Relaxed structures: amorphous Hf82Mg10La8 oxide

A learned potential made each cell by melting and quenching, and DFT then relaxed it at 0 K.

A cell of the glass, with its volume free (Hf28La4Mg3O65), relaxed in r2SCAN+rVV10:
100
Lattice="10.7498 0 0 0 10.7498 0 0 0 10.7498" pbc="T T T"
O 8.451 6.29 0.04
O 5.799 5.688 0.111
Hf 9.812 7.96 0.106
Hf 3.815 1.71 0.235
O 3.075 8.349 0.25
O 3.969 3.818 0.707
Hf 9.268 4.566 0.682
Hf 6.787 9.337 0.8
Hf 4.379 6.852 0.917
O 0.007 6.123 0.967
Hf 0.345 1.952 1.203
O 2.516 5.895 1.398
O 9.289 1.031 1.517
Hf 7.301 1.835 1.461
O 8.519 8.628 1.547
O 5.287 1.756 1.559
O 0.423 8.536 1.632
Hf 2.23 9.527 1.686
O 2.308 2.314 1.824
O 7.567 3.977 1.787
O 5.503 8.171 1.955
O 10.263 3.483 2.182
O 7.035 10.625 2.341
O 0.893 0.32 2.356
Hf 3.147 4.163 2.564
Hf 0.933 6.779 2.751
O 3.498 10.693 2.761
O 4.83 5.378 2.87
O 2.691 7.938 2.912
La 9.434 10.017 3.207
Mg 5.385 0.43 3.261
O 9.723 5.936 3.304
O 6.614 2.113 3.583
Hf 6.621 4.387 3.554
O 1.502 4.985 3.582
Hf 2.228 1.181 3.821
O 3.301 2.935 4.132
Hf 10.362 4.093 4.156
La 4.767 7.711 4.258
O 8.46 3.552 4.361
O 0.229 7.895 4.393
O 0.622 2.388 4.712
O 7.161 5.978 4.744
O 8.307 8.686 4.866
O 5.608 9.874 4.855
O 0.93 10.558 4.939
Hf 9.089 6.878 4.98
O 5.688 3.815 5.275
O 3.36 0.776 5.439
O 8.816 0.759 5.475
Hf 7.314 2.139 5.472
O 3.134 8.849 5.67
O 10.077 5.221 5.875
Hf 1.152 8.71 6.067
Hf 10.69 1.137 6.204
O 4.813 6.682 6.336
Hf 4.445 10.178 6.4
La 3.799 2.654 6.61
O 5.867 1.3 6.719
Hf 6.27 5.317 6.685
O 1.637 6.83 6.699
O 7.631 3.636 6.76
O 9.928 7.704 6.78
La 8.173 9.298 7.117
O 10.662 10.104 7.272
O 10.153 2.715 7.455
Mg 3.27 6.16 7.528
O 7.431 6.889 7.474
O 1.52 1.383 7.613
Hf 0.001 6.05 7.608
O 4.527 4.575 7.668
O 5.793 9.515 7.975
O 2.362 9.119 8.213
O 4.032 0.445 8.29
O 8.088 1.156 8.324
O 1.592 4.861 8.282
Hf 8.443 3.27 8.503
Hf 6.103 0.721 8.845
Hf 0.989 3.004 8.822
O 6.806 4.757 8.797
Hf 1.127 10.52 8.948
O 9.765 4.71 9.042
O 2.979 2.837 9.348
O 0.395 7.07 9.401
Hf 4.009 9.331 9.448
Hf 7.022 6.766 9.497
O 5.533 2.418 9.701
Hf 4.834 4.334 9.688
O 3.482 6.063 9.664
O 8.027 8.563 9.73
O 0.183 1.461 9.957
O 10.363 9.738 9.992
Mg 9.129 0.6 10.106
O 5.484 8.021 10.133
Hf 1.554 5.673 10.339
O 8.552 2.832 10.54
O 2.416 0.048 10.624
O 7.297 0.391 10.606
O 4.992 10.609 10.591
O 0.74 3.815 10.745

A cell of the glass, with its volume free (Hf29La2Mg4O65), relaxed in r2SCAN+rVV10:
100
Lattice="10.6671 0 0 0 10.6671 0 0 0 10.6671" pbc="T T T"
O 4.433 6.507 0.122
O 5.066 9.332 0.209
O 8.394 0.925 0.433
Hf 6.593 2.419 0.453
O 5.339 3.988 0.496
O 10.068 7.087 0.481
O 1.976 8.249 0.481
O 7.687 9.022 0.553
Mg 10.49 0.809 0.682
Hf 1.079 3.533 0.913
O 2.397 5.043 1.344
O 10.023 4.552 1.5
Hf 8.641 6.031 1.576
Hf 0.265 8.535 1.616
Hf 3.128 6.994 1.673
O 2.495 2.435 1.758
O 7.624 3.793 1.758
O 1.33 10.478 1.846
La 3.825 0.085 1.861
O 6.127 1.009 2.038
O 6.691 6.587 1.991
O 10.567 2.106 2.118
Hf 7.745 10.451 2.075
Mg 5.857 4.741 2.25
O 4.089 8.495 2.595
O 9.716 9.954 2.679
O 1.432 7.281 2.855
O 9.553 7.381 2.913
O 4.237 5.743 2.992
O 4.941 3.127 3.082
Hf 9.144 3.258 3.111
Hf 3.107 3.92 3.113
O 8.184 1.417 3.37
Hf 0.742 0.767 3.549
O 7.256 9.186 3.538
O 0.997 4.241 3.559
O 9.129 5.166 3.987
La 5.619 7.544 4.005
Hf 6.274 1.987 4.092
Hf 0.263 6.091 4.076
O 2.345 2.065 4.27
O 7.304 3.704 4.395
O 2.221 10.267 4.367
O 5.188 0.252 4.461
Hf 9.025 8.79 4.496
O 10.233 2.286 4.785
O 2.943 4.499 5.114
O 10.403 10.394 5.094
O 7.892 7.199 5.293
O 10.664 7.769 5.255
Hf 3.618 0.745 5.644
Hf 1.259 3.24 5.627
Hf 7.871 5.103 5.745
O 4.941 2.633 5.762
O 7.278 1.374 5.949
Hf 1.431 9.101 5.885
O 0.371 5.168 5.97
O 5.833 5.555 5.952
O 8.241 9.651 6.225
Mg 6.298 10.365 6.197
Hf 9.216 1.038 6.253
O 5.7 8.463 6.25
O 2.348 7.233 6.361
O 3.379 9.505 6.396
Hf 4.339 4.35 6.537
O 2.177 1.542 6.732
O 8.303 3.52 6.954
O 0.015 2.411 7.302
Hf 7.428 7.924 7.272
O 4.945 0.687 7.362
O 2.219 3.866 7.427
Hf 4.133 7.783 7.368
Mg 6.312 2.33 7.555
Hf 1.468 5.782 7.553
O 8.339 6.134 7.566
O 0.771 9.807 7.579
O 3.549 5.883 8.096
O 8.961 0.952 8.263
O 4.983 3.676 8.343
Hf 1.716 2.13 8.604
O 5.913 7.379 8.623
O 8.889 8.414 8.622
O 6.669 9.915 8.617
Hf 9.275 3.088 8.653
O 0.792 7.28 8.725
O 10.455 4.811 8.828
O 3.461 8.779 8.879
Hf 9.523 6.589 9.233
Hf 4.696 10.499 9.2
Hf 1.491 9.214 9.333
O 7.415 2.802 9.361
O 2.518 0.439 9.475
Hf 8.428 10.136 9.56
Hf 4.081 4.667 9.838
O 2.415 3.555 9.907
O 0.169 2.292 10.035
O 5.049 1.36 10.354
O 7.835 6.224 10.369
O 10.456 9.762 10.416
Hf 6.159 7.611 10.657

A cell of the glass, with its volume free (Hf29La4Mg3O67), relaxed in r2SCAN+rVV10:
103
Lattice="10.9135 0 0 0 10.9135 0 0 0 10.9135" pbc="T T T"
O 1.181 10.852 0.001
O 5.992 6.196 0.356
Hf 8.764 8.654 0.393
O 3.454 9.62 0.507
O 9.031 10.64 0.502
O 9.996 6.522 0.568
O 4.596 3.527 0.671
O 5.095 0.676 0.771
Hf 7.937 5.581 0.842
O 6.657 9.133 0.836
O 2.974 5.554 0.873
Hf 2.857 0.671 1.056
O 1.674 2.339 1.161
Hf 10.575 3.165 1.157
Hf 1.01 6.204 1.21
O 1.612 8.123 1.462
Hf 4.783 5.364 1.781
O 7.497 2.005 2.042
O 8.065 7.277 2.003
Mg 8.915 0.35 2.311
O 0.903 4.44 2.289
O 6.736 4.725 2.352
O 9.266 4.426 2.458
O 9.845 9.161 2.522
O 10.166 1.805 2.552
Mg 6.286 8.318 2.567
Hf 5.917 0.929 2.663
O 3.763 1.301 2.945
O 5.005 6.968 2.965
O 1.802 10.686 3.008
O 0.136 6.694 3.108
Hf 1 8.783 3.218
Hf 7.739 3.427 3.469
O 4.037 4.509 3.464
O 5.217 10.012 3.512
O 7.523 10.856 3.634
Mg 0.639 1.22 3.68
Hf 9.169 7.633 3.711
Hf 0.006 4.677 4.036
O 5.934 2.353 4.123
O 2.64 8.528 4.244
Hf 3.392 2.856 4.296
O 1.379 2.887 4.438
O 7.329 8.135 4.416
Hf 3.445 10.342 4.479
O 9.389 3.519 5.049
O 10.744 8.441 4.951
La 5.191 6.129 5.055
O 9.477 6.066 5.118
O 6.871 4.389 5.206
Hf 6.613 9.899 5.192
O 0.002 0.327 5.292
O 1.233 5.382 5.493
O 3.986 1.309 5.584
O 4.801 9.155 5.888
O 4.127 3.931 5.984
Hf 5.807 2.618 6.286
O 2.518 10.216 6.314
O 6.651 0.743 6.362
Hf 0.11 6.817 6.501
Hf 8.374 4.817 6.592
Hf 0.5 9.797 6.57
La 10.642 2.162 6.741
O 1.604 8.018 6.966
O 7.35 9.306 6.959
O 3.84 6.43 7.05
Hf 2.527 4.706 7.246
O 6.996 6.299 7.191
O 1.814 2.851 7.382
O 7.413 3.229 7.434
Hf 3.562 8.432 7.36
O 9.947 8.615 7.37
O 9.464 6.264 7.73
La 3.084 0.938 7.96
O 0.916 5.615 7.991
O 0.58 0.208 8.088
O 9.696 3.927 8.11
Hf 8.187 7.862 8.075
Hf 7.22 0.056 8.248
O 5.042 2.42 8.161
O 9.041 1.007 8.267
O 2.792 9.454 8.9
O 5.015 8.063 8.995
O 5.295 10.875 9.003
O 3.371 4.506 9.072
La 5.469 5.724 9.066
Hf 8.433 2.88 9.375
O 7.876 9.412 9.417
Hf 10.432 5.667 9.54
Hf 10.301 0.13 9.882
O 7.219 1.329 9.91
O 8.186 6.874 9.934
O 6.738 3.855 10.029
O 1.162 6.933 10.116
O 10.48 8.98 10.136
O 3.298 1.776 10.203
Hf 5.429 2.19 10.179
O 10.12 2.049 10.426
Hf 1.64 8.861 10.446
Hf 5.189 9.495 10.448
O 9.169 4.293 10.718
O 0.77 4.447 10.651
Hf 2.69 3.724 10.823

A cell of the glass, with its volume free (Hf29La2Mg4O65), relaxed in r2SCAN+rVV10:
100
Lattice="10.7217 0 0 0 10.7217 0 0 0 10.7217" pbc="T T T"
O 6.172 9.584 0.088
Hf 3.986 10 0.158
O 1.997 10.677 0.182
O 4.289 6.151 0.298
Hf 0.972 4.039 0.423
Hf 9.077 5.86 0.404
O 0.221 1.989 0.6
O 2.532 7.981 0.65
O 7.356 1.56 0.819
O 8.072 7.844 0.849
O 10.198 9.944 0.793
Hf 5.997 5.27 0.859
O 5.304 3.415 1.035
O 10.607 7.276 1.234
O 4.362 0.989 1.349
Mg 9.173 0.96 1.319
O 2.503 2.864 1.449
O 10.06 4.478 1.692
O 5.888 7.112 1.823
O 1.98 5.273 1.933
O 4.367 9.134 1.85
O 7.654 5.346 2.109
Hf 1.412 1.118 2.198
Hf 3.757 7.246 2.204
Hf 9.383 8.71 2.222
Hf 6.41 9.081 2.179
O 8.146 10.231 2.303
Hf 6.066 1.745 2.357
O 1.853 10.053 2.831
O 4.597 5.417 2.865
Mg 0.727 6.429 2.949
O 10.328 0.994 2.983
Hf 3.108 3.969 3.138
O 5.911 0.016 3.337
O 7.85 2.301 3.428
Hf 8.85 4.179 3.369
O 7.779 7.951 3.459
O 4.862 2.942 3.645
O 2.078 2.187 3.884
Hf 6.337 6.465 3.869
O 2.365 7.434 3.858
O 5.082 8.046 3.903
O 10.416 8.42 3.949
O 10.085 5.645 4.175
O 7.225 4.677 4.535
Hf 1.396 9.329 4.58
Hf 9.126 1.144 4.651
O 10.016 3.08 4.681
O 2.15 4.883 4.69
Mg 8.79 8.137 5.222
Hf 5.721 3.602 5.391
O 4.811 5.614 5.379
La 5.911 9.761 5.436
O 3.015 10.491 5.411
O 0.373 0.244 5.538
O 8.367 10.123 5.515
Hf 0.274 4.547 5.656
Hf 2.044 1.528 5.845
Hf 2.95 6.624 5.767
O 7.009 7.271 5.82
O 6.162 1.781 5.963
O 1.818 8.287 6.355
O 3.748 2.875 6.47
O 9.009 1.612 6.588
O 4.353 7.985 6.562
O 1.142 3.084 6.89
O 9.754 8.385 6.915
O 9.634 5.241 6.989
O 1.445 5.749 6.965
Hf 5.787 6.356 7.134
O 6.421 4.445 7.175
Hf 3.143 9.579 7.341
O 4.915 10.521 7.337
Hf 9.43 10.504 7.458
O 2.215 0.686 7.799
Hf 5.153 1.762 7.755
O 3.772 5.835 7.822
Hf 10.48 6.86 7.89
Hf 2.649 4.019 8.04
La 8.526 3.415 8.282
O 6.858 1.971 8.652
O 7.906 9.972 8.671
O 9.769 1.364 8.892
O 4.382 3.365 8.926
O 6.055 7.275 8.881
O 0.318 9.833 8.857
O 1.208 7.364 9.192
O 3.513 8.869 9.196
O 9.162 7.19 9.394
Hf 0.861 1.017 9.477
O 4.63 0.855 9.641
O 2.016 2.703 9.601
Hf 3.164 6.816 9.573
Hf 7.457 8.332 9.692
O 2.188 5.055 9.796
O 10.225 4.727 9.863
Mg 6.84 0.589 9.955
O 7.428 5.128 10.213
Hf 0.827 8.776 10.613
Hf 3.918 2.464 10.676

A cell of the glass, with its volume free (Hf29La2Mg3O64), relaxed in r2SCAN+rVV10:
98
Lattice="10.584 0 0 0 10.584 0 0 0 10.584" pbc="T T T"
O 2.092 4.84 0.032
O 2.352 7.927 0.228
O 5.147 4.973 0.266
O 3.723 2.75 0.429
Hf 5.585 10.003 0.396
O 7.63 2.856 0.537
Hf 2.639 1.007 1.226
Mg 8.559 1.035 1.215
Hf 5.64 3.134 1.214
Hf 0.567 8.425 1.221
O 9.434 9.611 1.154
O 7.265 7.604 1.444
Hf 5.7 6.398 1.649
O 4.847 8.514 1.647
Hf 9.096 4.073 1.655
O 4.603 0.778 1.866
Hf 2.627 4.288 1.941
O 7.08 4.811 1.874
O 7.047 10.514 1.885
O 0.487 4.755 2.122
O 9.621 2.293 2.191
O 1.897 9.933 2.227
O 3.681 6.313 2.354
O 2.13 2.408 2.553
Hf 8.171 8.828 2.69
O 4.525 4.042 2.778
O 1.451 7.522 2.936
Hf 3.289 8.306 2.9
O 6.532 2.519 3.01
O 9.729 7.569 2.963
Hf 5.76 0.504 3.51
O 8.925 4.908 3.59
Hf 0.227 5.792 3.836
O 5.949 6.214 3.795
La 0.369 1.588 3.889
Hf 6.906 4.349 3.913
O 9.39 10.304 3.874
O 2.165 4.812 3.983
O 6.703 9.155 4.119
O 4.181 9.763 4.261
Hf 4.059 5.363 4.423
Mg 0.189 8.796 4.355
O 4.553 1.578 4.849
O 3.718 7.365 4.757
O 7.012 1.007 4.996
O 5.356 4.112 5.395
O 0.114 4.247 5.492
O 0.779 7.066 5.461
O 9.075 8.492 5.549
O 1.297 10.218 5.47
O 7.68 3.502 5.568
Hf 5.437 8.357 5.555
Hf 8.379 10.447 5.833
Hf 3.34 0.294 5.888
O 9.74 1.558 5.872
O 2.01 2.035 5.928
Hf 5.964 2.287 6.218
O 3.222 5.327 6.372
Mg 2.593 7.288 6.519
Hf 1.817 3.968 6.61
Hf 9.203 3.574 6.731
O 3.768 9.01 6.802
O 6.765 9.405 6.799
O 5.799 6.996 6.951
Hf 10.076 7.638 6.957
Hf 0.635 0.787 7.135
O 9.208 5.801 7.207
O 4.719 0.959 7.27
O 7.676 1.472 7.328
O 9.784 10.018 7.533
O 0.211 2.679 7.858
O 2.41 0.338 7.994
O 1.222 8.04 7.984
O 5.597 3.037 8.239
O 0.953 5.12 8.178
O 2.776 3.266 8.37
La 4.926 5.276 8.417
O 8.181 3.942 8.483
Hf 6.672 8.232 8.462
O 3.284 6.938 8.566
O 8.79 7.92 8.599
Hf 3.985 1.765 8.989
Hf 2.909 9.062 8.975
Hf 7.433 2.174 9.17
Hf 8.805 5.828 9.199
O 6.919 6.358 9.362
O 4.966 8.73 9.409
Hf 0.943 3.435 9.623
Hf 1.604 6.475 9.57
Hf 9.412 9.732 9.607
O 9.048 1.086 9.806
O 7.291 9.652 9.836
O 0.782 9.663 10.044
O 3.614 0.037 10.206
O 5.782 1.398 10.155
O 9.837 4.378 10.355
O 10.365 7.005 10.438
O 1.351 1.763 10.469
